Relaxed structures from a DFT study of the aqueous equilibrium [Cu(C5H7O2)(H2O)4]⁺ ⇌ [Cu(C5H7O2)(OH)(H2O)3] + H⁺; ligand, in any protonation state: acetylacetonate

They can include metastable forms and fragments. Learned potentials proposed many of the starting structures.

A dissolved species (5 C, 1 Cu, 13 H and 5 O atoms, charge +1, doublet), relaxed in B3LYP-D4 in a continuum of water:
24
pbc="F F F"
Cu 0.066 0.956 -1.056
C 1.655 -2.753 0.174
C 0.948 -1.428 0.259
O 0.933 -0.747 -0.828
C 0.37 -1.019 1.473
C -0.282 0.207 1.684
C -0.824 0.545 3.045
O -0.461 1.107 0.787
H 2.702 -2.584 -0.127
H 1.631 -3.297 1.126
H 1.185 -3.363 -0.614
H 0.454 -1.695 2.321
H -1.905 0.746 2.965
H -0.347 1.473 3.403
H -0.652 -0.258 3.772
O 0.919 1.092 -2.904
O -0.598 2.87 -1.336
O -1.926 0.117 -1.886
H -0.812 3.306 -0.493
H -1.964 -0.845 -1.768
H 0.324 1.417 -3.601
H -2.688 0.454 -1.388
H 1.248 0.234 -3.223
H 0.025 3.464 -1.787

A dissolved species (5 C, 1 Cu, 15 H and 6 O atoms, charge +1, doublet), relaxed in B3LYP-D4 in a continuum of water:
27
pbc="F F F"
Cu -0.847 -0.443 0.852
C 0.758 -1.146 -2.999
C 0.559 -0.508 -1.651
O -0.363 -1.029 -0.929
C 1.361 0.583 -1.27
C 1.276 1.269 -0.046
C 2.197 2.428 0.225
O 0.455 0.99 0.897
H 1.553 -0.659 -3.577
H -0.188 -1.101 -3.564
H 1.003 -2.212 -2.861
H 2.107 0.927 -1.984
H 1.593 3.33 0.418
H 2.883 2.619 -0.609
H 2.776 2.223 1.14
O -2.645 0.945 0.022
O -1.397 0.084 2.765
O -2.284 -1.924 0.977
O 0.671 -2.075 1.788
H -2.58 0.977 -0.945
H -2.523 1.866 0.302
H -1.174 1.006 2.973
H -2.35 0 2.935
H -3.149 -1.594 0.68
H -2.085 -2.674 0.392
H 1.53 -1.99 1.345
H 0.861 -1.888 2.72

A dissolved species (5 C, 1 Cu, 11 H and 4 O atoms, charge +1, doublet), relaxed in B3LYP-D4 in a continuum of water:
21
pbc="F F F"
Cu 0.945 0.498 1.189
C 0.953 -0.718 -2.831
C 0.416 -0.384 -1.468
O 1.298 0.003 -0.616
C -0.956 -0.502 -1.201
C -1.56 -0.218 0.034
C -3.043 -0.382 0.207
O -0.931 0.187 1.08
H 1.455 0.17 -3.249
H 1.716 -1.508 -2.734
H 0.163 -1.05 -3.515
H -1.601 -0.839 -2.011
H -3.478 0.579 0.525
H -3.53 -0.72 -0.716
H -3.233 -1.109 1.013
O 2.921 0.772 1.453
O 0.687 1.13 3.082
H 1.353 0.837 3.728
H 3.185 1.564 1.953
H -0.177 0.889 3.457
H 3.418 0.801 0.618

A dissolved species (5 C, 1 Cu, 13 H and 5 O atoms, charge +1, doublet), relaxed in B3LYP-D4 in a continuum of water:
24
pbc="F F F"
Cu -0.014 0.789 1.124
C 2.191 -2.157 -0.941
C 1.025 -1.294 -0.545
O 1.251 -0.48 0.421
C -0.201 -1.418 -1.22
C -1.367 -0.695 -0.918
C -2.631 -0.95 -1.692
O -1.458 0.198 -0.002
H 3.039 -1.513 -1.221
H 1.946 -2.827 -1.774
H 2.509 -2.754 -0.07
H -0.258 -2.149 -2.026
H -2.495 -1.715 -2.466
H -2.966 -0.008 -2.157
H -3.423 -1.268 -0.995
O 1.287 1.154 2.658
O 0.673 2.547 -0.204
O -1.338 2.008 2.09
H 0.767 3.388 0.271
H 2.203 0.917 2.438
H -2.251 1.857 1.792
H 1.551 2.38 -0.583
H -1.359 1.913 3.058
H 1.319 2.076 2.963

A dissolved species (5 C, 1 Cu, 9 H and 3 O atoms, charge +1, doublet), relaxed in B3LYP-D4 in a continuum of water:
18
pbc="F F F"
Cu -1.548 -1.229 0.505
C 2.399 -0.045 1.144
C 1.018 -0.088 0.554
O 0.24 -0.973 1.071
C 0.662 0.793 -0.48
C -0.595 0.839 -1.101
C -0.872 1.82 -2.2
O -1.585 0.071 -0.794
H 2.872 -1.033 1.02
H 2.321 0.148 2.226
H 3.02 0.725 0.672
H 1.419 1.494 -0.827
H 0.001 2.445 -2.419
H -1.173 1.268 -3.106
H -1.723 2.456 -1.908
O -2.267 -2.67 1.586
H -2.37 -2.49 2.538
H -1.817 -3.531 1.519

A dissolved species with 12 outer waters (5 C, 1 Cu, 39 H and 18 O atoms, charge +1, doublet), relaxed in B3LYP-D4 in a continuum of water:
63
pbc="F F F"
Cu 0.009 -0.105 -0.486
C 1.975 -0.958 -4.18
C 1.63 -0.235 -2.907
O 0.664 -0.736 -2.227
C 2.366 0.902 -2.535
C 2.159 1.658 -1.371
C 3.009 2.868 -1.102
O 1.27 1.4 -0.483
H 2.712 -0.41 -4.78
H 1.06 -1.125 -4.77
H 2.384 -1.95 -3.926
H 3.158 1.226 -3.207
H 2.362 3.759 -1.049
H 3.773 3.019 -1.875
H 3.493 2.758 -0.118
O -1.724 1.406 -1.524
O -0.694 0.524 1.328
O -1.332 -1.616 -0.537
O 1.519 -1.484 0.793
H -1.511 1.698 -2.423
H -1.79 2.231 -0.981
H -0.473 1.475 1.474
H -1.67 0.421 1.495
H -2.265 -1.288 -0.563
H -1.224 -2.191 0.269
H 2.03 -2.092 0.208
H 2.18 -0.878 1.203
O 1.885 1.94 3.591
H 2.248 2.322 4.404
H 1.313 1.184 3.867
O 3.35 0.306 1.858
H 2.92 0.928 2.488
H 4.054 -0.119 2.371
O 0.414 3.022 1.518
H 0.913 2.596 0.783
H 0.93 2.811 2.329
O 2.763 -3.249 -0.924
H 3.017 -4.079 -0.492
H 1.964 -3.469 -1.462
O -3.69 -0.315 -0.77
H -3.152 0.389 -1.203
H -4.444 -0.537 -1.366
O 0.293 -0.295 3.779
H 0.021 -0.104 2.85
H 0.927 -1.025 3.705
O -0.635 -3.027 1.619
H 0.196 -2.502 1.566
H -1.152 -2.641 2.363
O 0.451 -3.486 -2.407
H -0.271 -3.791 -1.838
H 0.381 -2.504 -2.389
O -3.29 0.097 1.843
H -3.618 -0.052 0.918
H -3.794 0.848 2.191
O -2.16 -1.787 3.614
H -2.649 -1.169 3.027
H -1.388 -1.263 3.91
O -5.839 -1.018 -2.336
H -6.365 -0.265 -2.649
H -5.601 -1.5 -3.145
O -1.959 3.544 0.165
H -1.156 3.506 0.728
H -1.95 4.427 -0.234

A dissolved species with 12 outer waters (5 C, 1 Cu, 37 H and 17 O atoms, charge +1, doublet), relaxed in B3LYP-D4 in a continuum of water:
60
pbc="F F F"
Cu 1.018 0.245 0.898
C 2.205 -3.631 2.148
C 1.572 -2.267 2.211
O 1.81 -1.508 1.212
C 0.785 -1.91 3.324
C 0.196 -0.655 3.526
C -0.586 -0.383 4.78
O 0.269 0.33 2.7
H 3.296 -3.518 2.033
H 1.991 -4.234 3.039
H 1.836 -4.154 1.251
H 0.656 -2.655 4.107
H -1.63 -0.154 4.508
H -0.177 0.51 5.279
H -0.57 -1.234 5.472
O 1.961 0.24 -0.856
O 0.74 2.244 0.767
O -0.981 -0.543 0.042
H -0.099 2.543 1.169
H -0.86 -1.489 -0.224
H 1.493 0.747 -1.575
H -1.729 -0.509 0.685
H 1.998 -0.693 -1.207
H 0.87 2.767 -0.069
O 0.706 1.522 -2.873
H 0.891 2.429 -2.541
H -0.245 1.362 -2.637
O 1.637 -0.68 -4.325
H 2.438 -0.476 -4.831
H 1.386 0.166 -3.89
O -3.067 -0.123 1.789
H -3.89 0.004 1.295
H -2.771 0.781 2.031
O 1.023 3.815 -1.407
H 0.204 4.38 -1.357
H 1.777 4.423 -1.381
O -2.707 2.98 -0.21
H -2.343 2.694 0.651
H -2.428 2.28 -0.85
O 1.872 -2.166 -2.019
H 2.673 -2.725 -1.887
H 1.889 -1.794 -2.932
O -1.794 1.056 -1.958
H -2.453 0.604 -2.533
H -1.525 0.396 -1.266
O 4.03 -3.701 -1.272
H 3.866 -3.818 -0.322
H 4.055 -4.603 -1.628
O -0.395 -3.054 -0.808
H 0.412 -2.805 -1.324
H -1.011 -3.424 -1.457
O -1.624 2.224 2.361
H -1.797 2.84 3.088
H -0.957 1.576 2.696
O -1.333 5.099 -1.207
H -1.349 5.826 -0.566
H -1.865 4.368 -0.791
O -3.64 -0.148 -3.638
H -3.286 -0.953 -4.048
H -4.44 -0.444 -3.176

A dissolved species (5 C, 1 Cu, 10 H and 4 O atoms, doublet), relaxed in B3LYP-D4 in a continuum of water:
20
pbc="F F F"
Cu 0.179 -0.105 -1.823
C 1.88 1.219 1.82
C 0.899 0.565 0.886
O 1.205 0.618 -0.359
C -0.255 -0.048 1.401
C -1.239 -0.689 0.629
C -2.43 -1.312 1.305
O -1.215 -0.799 -0.649
H 1.568 1.147 2.869
H 2.868 0.746 1.696
H 1.993 2.28 1.542
H -0.398 -0.024 2.48
H -3.352 -0.865 0.899
H -2.46 -2.388 1.068
H -2.407 -1.178 2.394
O 1.731 0.546 -3.022
O -0.684 -0.703 -3.392
H 2.195 1.327 -2.678
H 1.446 0.777 -3.922
H -1.526 -1.111 -3.145

A dissolved species (5 C, 1 Cu, 12 H and 5 O atoms, doublet), relaxed in B3LYP-D4 in a continuum of water:
23
pbc="F F F"
Cu -0.175 -0.915 -1.274
C -1.964 1.39 1.816
C -0.916 0.921 0.843
O -1.281 -0.018 0.051
C 0.357 1.516 0.849
C 1.406 1.194 -0.033
C 2.709 1.945 0.061
O 1.352 0.297 -0.942
H -2.292 0.538 2.434
H -1.6 2.194 2.467
H -2.846 1.742 1.256
H 0.538 2.305 1.578
H 3.529 1.228 0.228
H 2.908 2.446 -0.9
H 2.705 2.69 0.867
O -1.941 -1.926 -1.775
O 0.776 -1.697 -2.73
O 0.456 -2.531 0.42
H -1.807 -2.848 -2.049
H -2.545 -1.966 -1.014
H 0.241 -2.385 -3.151
H 0.688 -3.375 0.003
H -0.296 -2.743 0.995

A dissolved species (5 C, 1 Cu, 10 H and 4 O atoms, doublet), relaxed in B3LYP-D4 in a continuum of water:
20
pbc="F F F"
Cu 1.075 -0.176 -1.437
C -1.856 -1.864 1.114
C -0.884 -0.85 0.577
O -0.25 -1.202 -0.482
C -0.723 0.381 1.232
C 0.154 1.4 0.818
C 0.235 2.68 1.607
O 0.918 1.339 -0.208
H -2.605 -2.094 0.338
H -2.365 -1.515 2.021
H -1.318 -2.802 1.332
H -1.319 0.56 2.125
H 1.275 2.834 1.94
H -0.431 2.674 2.479
H -0.025 3.527 0.952
O 1.24 -1.848 -2.634
O 2.37 0.78 -2.428
H 2.68 0.261 -3.184
H 1.383 -1.676 -3.58
H 0.447 -2.408 -2.58

A dissolved species with 12 outer waters (5 C, 1 Cu, 36 H and 17 O atoms, doublet), relaxed in B3LYP-D4 in a continuum of water:
59
pbc="F F F"
Cu 0.456 0.425 -0.353
C -1.199 2.715 2.844
C -0.207 2.292 1.798
O -0.638 1.41 0.958
C 1.068 2.86 1.764
C 2.052 2.584 0.788
C 3.339 3.364 0.794
O 1.937 1.713 -0.134
H -1.489 1.836 3.443
H -0.801 3.494 3.506
H -2.113 3.083 2.349
H 1.303 3.611 2.515
H 4.188 2.663 0.836
H 3.423 3.921 -0.153
H 3.398 4.067 1.635
O -1.242 -0.505 -1.017
O 1.491 -0.414 -1.76
O 0.973 -1.103 1.388
H -1.039 -1.413 -1.395
H -1.921 -0.594 -0.307
H 1.042 -1.228 -2.042
H 1.446 -1.902 1.07
H 0.139 -1.457 1.771
O -2.849 -0.199 1.182
H -2.153 0.49 1.283
H -3.628 0.281 0.809
O 3.455 -0.044 2.075
H 3.865 -0.641 2.718
H 2.521 -0.343 2.018
O -0.201 -4.162 0.292
H -0.663 -3.57 0.924
H 0.747 -3.931 0.383
O 3.746 -1.186 -0.583
H 2.918 -0.855 -1.047
H 3.763 -0.705 0.27
O -0.463 -2.781 -2.053
H -0.414 -3.376 -1.264
H -1.098 -3.196 -2.681
O -1.668 1.352 -3.078
H -0.721 1.485 -3.323
H -1.629 0.605 -2.443
O -2.232 -3.859 -3.911
H -2.865 -3.182 -4.199
H -2.786 -4.57 -3.553
O -1.412 -2.335 2.087
H -1.645 -2.598 2.99
H -2.083 -1.667 1.816
O -2.48 2.788 -0.85
H -1.875 2.372 -0.207
H -2.197 2.401 -1.713
O -4.709 1.367 -0.106
H -3.972 1.956 -0.409
H -5.27 1.928 0.45
O 2.482 -3.335 0.459
H 3.039 -2.633 0.022
H 3.027 -3.69 1.177
O 1.064 1.441 -3.614
H 1.278 0.732 -2.933
H 1.502 2.241 -3.288

A dissolved species with 12 outer waters (5 C, 1 Cu, 34 H and 16 O atoms, doublet), relaxed in B3LYP-D4 in a continuum of water:
56
pbc="F F F"
Cu -0.577 -0.624 0.568
C 0.545 0.319 4.553
C -0.243 -0.292 3.43
O 0.204 -0.046 2.248
C -1.377 -1.069 3.702
C -2.16 -1.715 2.728
C -3.342 -2.545 3.15
O -1.95 -1.665 1.466
H 0.113 0.091 5.536
H 1.582 -0.055 4.513
H 0.591 1.411 4.412
H -1.662 -1.196 4.745
H -4.252 -2.145 2.674
H -3.211 -3.576 2.781
H -3.474 -2.56 4.239
O 0.612 0.723 -0.3
O -1.017 -1.368 -1.143
H 0.754 1.542 0.238
H 0.372 1.043 -1.21
H -1.673 -2.085 -1.044
O 3.712 1.436 -1.713
H 3.601 0.483 -1.458
H 2.831 1.713 -2.008
O 1.238 -1.996 -2.278
H 1.216 -2.915 -2.581
H 0.339 -1.815 -1.844
O 0.547 4.141 -1.61
H 0.377 3.299 -2.097
H 1.321 4.534 -2.04
O -4.51 -0.628 -1.185
H -3.832 -0.205 -1.763
H -5.345 -0.545 -1.67
O 1.046 3.138 0.859
H 0.44 3.497 1.524
H 0.855 3.622 0.012
O 1.708 0.002 -4.075
H 1.576 -0.765 -3.462
H 2.618 0.295 -3.911
O 3.705 2.303 0.96
H 3.779 2.068 0.006
H 2.81 2.701 1.027
O 3.444 -1.139 -0.836
H 3.2 -0.931 0.096
H 2.631 -1.495 -1.264
O 2.995 -0.271 1.779
H 2.04 -0.183 1.975
H 3.282 0.649 1.567
O -2.33 0.266 -2.678
H -2.436 -0.172 -3.536
H -1.797 -0.387 -2.106
O 0.021 1.693 -2.742
H -0.878 1.297 -2.844
H 0.625 1.145 -3.302
O -3.336 -3.142 -1.059
H -3.484 -3.582 -1.909
H -3.845 -2.299 -1.12

A dissolved species with 12 outer waters (5 C, 1 Cu, 38 H and 18 O atoms, doublet), relaxed in B3LYP-D4 in a continuum of water:
62
pbc="F F F"
Cu 0.585 -0.446 -0.025
C -1.487 -3.86 1.522
C -0.445 -2.78 1.419
O -0.565 -1.99 0.417
C 0.564 -2.692 2.392
C 1.589 -1.733 2.423
C 2.592 -1.753 3.544
O 1.748 -0.806 1.552
H -2.482 -3.393 1.611
H -1.319 -4.523 2.378
H -1.49 -4.451 0.592
H 0.547 -3.429 3.194
H 2.532 -0.8 4.095
H 2.425 -2.585 4.238
H 3.608 -1.82 3.124
O -0.711 0.069 -1.57
O 1.698 1.051 -0.582
O 1.8 -2.101 -1.53
O -0.996 0.88 1.42
H -0.29 0.051 -2.473
H -1.488 -0.536 -1.62
H 2.46 1.122 0.014
H 1.09 -2.353 -2.16
H 2.328 -1.443 -2.025
H -1.932 0.701 1.153
H -0.754 1.752 1.042
O -3.57 0.292 0.661
H -3.844 1.086 0.144
H -3.429 -0.414 -0.004
O -2.718 -1.708 -1.138
H -2.012 -2.064 -0.544
H -3.106 -2.463 -1.604
O -0.504 2.759 -4.208
H -0.893 2.844 -3.304
H -1.232 2.957 -4.816
O 0.375 0.142 -4.034
H 1.316 0.235 -3.747
H 0.059 1.059 -4.221
O 0.367 3.145 0.382
H 0.766 3.261 1.275
H 0.899 2.4 -0.027
O 1.625 3.044 2.903
H 2.362 2.473 2.587
H 1.023 2.412 3.358
O -4.104 2.631 -0.722
H -4.695 2.561 -1.487
H -3.194 2.715 -1.103
O -1.521 2.693 -1.622
H -1.29 1.734 -1.558
H -0.968 3.099 -0.922
O 3.488 1.25 1.848
H 2.946 0.424 1.852
H 4.339 1.011 2.243
O -0.085 1.078 3.953
H -0.784 1.402 4.54
H -0.521 0.957 3.07
O -0.262 -2.563 -3.444
H -1.071 -2.508 -2.911
H -0.148 -1.656 -3.797
O 2.779 0.233 -2.798
H 2.409 0.639 -1.943
H 3.594 0.71 -3.01
